Relaxed structures: Cu(111) on Zr-ended CaZrO3(010) (orthorhombic perovskite structure)

The metal film is strained to fit the substrate, and the learned potential PET-MAD placed it. DFT then relaxed the substrate's upper half and the film's two nearest planes, with the rest of the film rigid.

The substrate's slab alone (32 Ca, 96 O and 32 Zr atoms), relaxed in r2SCAN+rVV10:
160
Lattice="11.1295 0 0 0 11.5106 0 0 0 33.6426" pbc="T T F"
O 3.323 2.582 5.5
O 8.888 2.582 5.5
O 5.023 5.46 5.5
O 10.588 5.46 5.5
O 3.323 8.337 5.5
O 8.888 8.337 5.5
O 5.023 11.215 5.5
O 10.588 11.215 5.5
Ca 2.917 0.357 5.663
Ca 8.481 0.357 5.663
Ca 5.43 3.235 5.663
Ca 10.995 3.235 5.663
Ca 2.917 6.112 5.663
Ca 8.481 6.112 5.663
Ca 5.43 8.99 5.663
Ca 10.995 8.99 5.663
O 1.04 1.773 7.01
O 6.605 1.773 7.01
O 1.742 4.651 7.01
O 7.306 4.651 7.01
O 1.04 7.528 7.01
O 6.605 7.528 7.01
O 1.742 10.406 7.01
O 7.306 10.406 7.01
Zr 0.019 0.017 7.43
Zr 5.583 0.017 7.43
Zr 2.763 2.894 7.43
Zr 8.328 2.894 7.43
Zr 0.019 5.772 7.43
Zr 5.583 5.772 7.43
Zr 2.763 8.65 7.43
Zr 8.328 8.65 7.43
O 3.821 1.076 7.862
O 9.386 1.076 7.862
O 4.525 3.954 7.863
O 10.09 3.954 7.863
O 3.821 6.832 7.862
O 9.386 6.832 7.862
O 4.525 9.709 7.863
O 10.09 9.709 7.863
O 0.599 0.243 9.471
O 6.164 0.243 9.471
Ca 5.496 2.574 9.476
Ca 11.061 2.574 9.476
O 2.183 3.121 9.471
O 7.747 3.121 9.471
Ca 2.85 5.451 9.476
Ca 8.415 5.451 9.476
O 0.599 5.999 9.471
O 6.164 5.999 9.471
Ca 5.496 8.329 9.476
Ca 11.061 8.329 9.476
O 2.183 8.876 9.471
O 7.747 8.876 9.471
Ca 2.85 11.207 9.476
Ca 8.415 11.207 9.476
O 3.879 1.15 11
O 9.444 1.15 11
O 4.468 4.028 11
O 10.033 4.028 11
O 3.879 6.906 11
O 9.444 6.906 11
O 4.468 9.783 11
O 10.033 9.783 11
Zr 2.779 2.876 11.458
Zr 8.344 2.876 11.458
Zr 0.003 5.753 11.459
Zr 5.568 5.753 11.459
Zr 2.779 8.631 11.458
Zr 8.344 8.631 11.458
Zr 0.003 11.509 11.459
Zr 5.568 11.509 11.459
O 1.095 1.729 11.929
O 6.66 1.729 11.929
O 1.687 4.607 11.929
O 7.252 4.607 11.929
O 1.095 7.484 11.929
O 6.66 7.484 11.929
O 1.687 10.362 11.929
O 7.252 10.362 11.929
Ca 2.706 0.3 13.466
Ca 8.271 0.3 13.466
O 3.387 2.635 13.466
O 8.952 2.635 13.466
Ca 0.076 3.178 13.466
Ca 5.641 3.178 13.466
O 4.96 5.513 13.466
O 10.525 5.513 13.466
Ca 2.706 6.056 13.466
Ca 8.271 6.056 13.466
O 3.387 8.391 13.466
O 8.952 8.391 13.466
Ca 0.076 8.933 13.466
Ca 5.641 8.933 13.466
O 4.96 11.268 13.466
O 10.525 11.268 13.466
O 1.128 1.696 14.967
O 6.693 1.696 14.967
O 1.654 4.574 14.966
O 7.219 4.574 14.966
O 1.128 7.452 14.967
O 6.693 7.452 14.967
O 1.654 10.329 14.966
O 7.219 10.329 14.966
Zr 5.562 0.015 15.444
Zr 11.127 0.015 15.444
Zr 2.785 2.892 15.444
Zr 8.35 2.892 15.444
Zr 5.562 5.77 15.444
Zr 11.127 5.77 15.444
Zr 2.785 8.648 15.444
Zr 8.35 8.648 15.444
O 3.899 1.172 15.947
O 9.464 1.172 15.947
O 4.448 4.049 15.948
O 10.012 4.049 15.948
O 3.899 6.927 15.947
O 9.464 6.927 15.947
O 4.448 9.805 15.948
O 10.012 9.805 15.948
O 0.634 0.221 17.46
O 6.199 0.221 17.46
O 2.148 3.099 17.46
O 7.713 3.099 17.46
O 0.634 5.977 17.46
O 6.199 5.977 17.46
O 2.148 8.854 17.46
O 7.713 8.854 17.46
Ca 5.408 2.624 17.583
Ca 10.973 2.624 17.583
Ca 2.939 5.502 17.583
Ca 8.504 5.502 17.583
Ca 5.408 8.379 17.583
Ca 10.973 8.379 17.583
Ca 2.939 11.257 17.583
Ca 8.504 11.257 17.583
O 3.983 1.303 19.013
O 9.548 1.303 19.013
O 4.364 4.181 19.013
O 9.929 4.181 19.013
O 3.983 7.059 19.013
O 9.548 7.059 19.013
O 4.364 9.936 19.013
O 9.929 9.936 19.013
Zr 2.654 2.866 19.369
Zr 8.219 2.866 19.369
Zr 0.129 5.743 19.369
Zr 5.694 5.743 19.369
Zr 2.654 8.621 19.369
Zr 8.219 8.621 19.369
Zr 0.129 11.498 19.369
Zr 5.694 11.498 19.369
O 1.073 1.756 19.832
O 6.638 1.756 19.832
O 1.71 4.634 19.832
O 7.274 4.634 19.832
O 1.073 7.511 19.832
O 6.638 7.511 19.832
O 1.71 10.389 19.832
O 7.274 10.389 19.832

The strained film alone (92 Cu atoms), relaxed in r2SCAN+rVV10:
92
Lattice="11.1295 0 0 0 11.5106 0 0 0 33.6426" pbc="T T F"
Cu 6.609 0.208 22.149
Cu 10.964 0.709 22.149
Cu 4.189 1.209 22.149
Cu 8.544 1.71 22.149
Cu 1.77 2.21 22.149
Cu 6.125 2.711 22.149
Cu 10.48 3.211 22.149
Cu 3.705 3.711 22.149
Cu 8.06 4.212 22.149
Cu 1.286 4.712 22.149
Cu 5.641 5.213 22.149
Cu 9.996 5.713 22.149
Cu 3.221 6.214 22.149
Cu 7.576 6.714 22.149
Cu 0.802 7.215 22.149
Cu 5.157 7.715 22.149
Cu 9.512 8.216 22.149
Cu 2.738 8.716 22.149
Cu 7.093 9.216 22.149
Cu 0.318 9.717 22.149
Cu 4.673 10.217 22.149
Cu 9.028 10.718 22.149
Cu 2.254 11.218 22.149
Cu 8.075 0.295 24.172
Cu 1.3 0.795 24.172
Cu 5.655 1.296 24.172
Cu 10.01 1.796 24.172
Cu 3.236 2.297 24.172
Cu 7.591 2.797 24.172
Cu 0.816 3.297 24.172
Cu 5.171 3.798 24.172
Cu 9.527 4.298 24.172
Cu 2.752 4.799 24.172
Cu 7.107 5.299 24.172
Cu 0.333 5.8 24.172
Cu 4.688 6.3 24.172
Cu 9.043 6.801 24.172
Cu 2.268 7.301 24.172
Cu 6.623 7.802 24.172
Cu 10.978 8.302 24.172
Cu 4.204 8.803 24.172
Cu 8.559 9.303 24.172
Cu 1.784 9.803 24.172
Cu 6.139 10.304 24.172
Cu 10.494 10.804 24.172
Cu 3.72 11.305 24.172
Cu 9.543 0.387 26.209
Cu 2.768 0.887 26.209
Cu 7.123 1.387 26.209
Cu 0.349 1.888 26.209
Cu 4.704 2.388 26.209
Cu 9.059 2.889 26.209
Cu 2.284 3.389 26.209
Cu 6.639 3.89 26.209
Cu 10.994 4.39 26.209
Cu 4.22 4.891 26.209
Cu 8.575 5.391 26.209
Cu 1.8 5.892 26.209
Cu 6.155 6.392 26.209
Cu 10.51 6.893 26.209
Cu 3.736 7.393 26.209
Cu 8.091 7.894 26.209
Cu 1.316 8.394 26.209
Cu 5.671 8.894 26.209
Cu 10.026 9.395 26.209
Cu 3.252 9.895 26.209
Cu 7.607 10.396 26.209
Cu 0.832 10.896 26.209
Cu 5.188 11.397 26.209
Cu 6.639 0.053 28.264
Cu 10.994 0.553 28.264
Cu 4.22 1.054 28.264
Cu 8.575 1.554 28.264
Cu 1.8 2.055 28.264
Cu 6.155 2.555 28.264
Cu 10.51 3.056 28.264
Cu 3.736 3.556 28.264
Cu 8.091 4.057 28.264
Cu 1.316 4.557 28.264
Cu 5.671 5.058 28.264
Cu 10.026 5.558 28.264
Cu 3.252 6.059 28.264
Cu 7.607 6.559 28.264
Cu 0.832 7.059 28.264
Cu 5.188 7.56 28.264
Cu 9.543 8.06 28.264
Cu 2.768 8.561 28.264
Cu 7.123 9.061 28.264
Cu 0.349 9.562 28.264
Cu 4.704 10.062 28.264
Cu 9.059 10.563 28.264
Cu 2.284 11.063 28.264
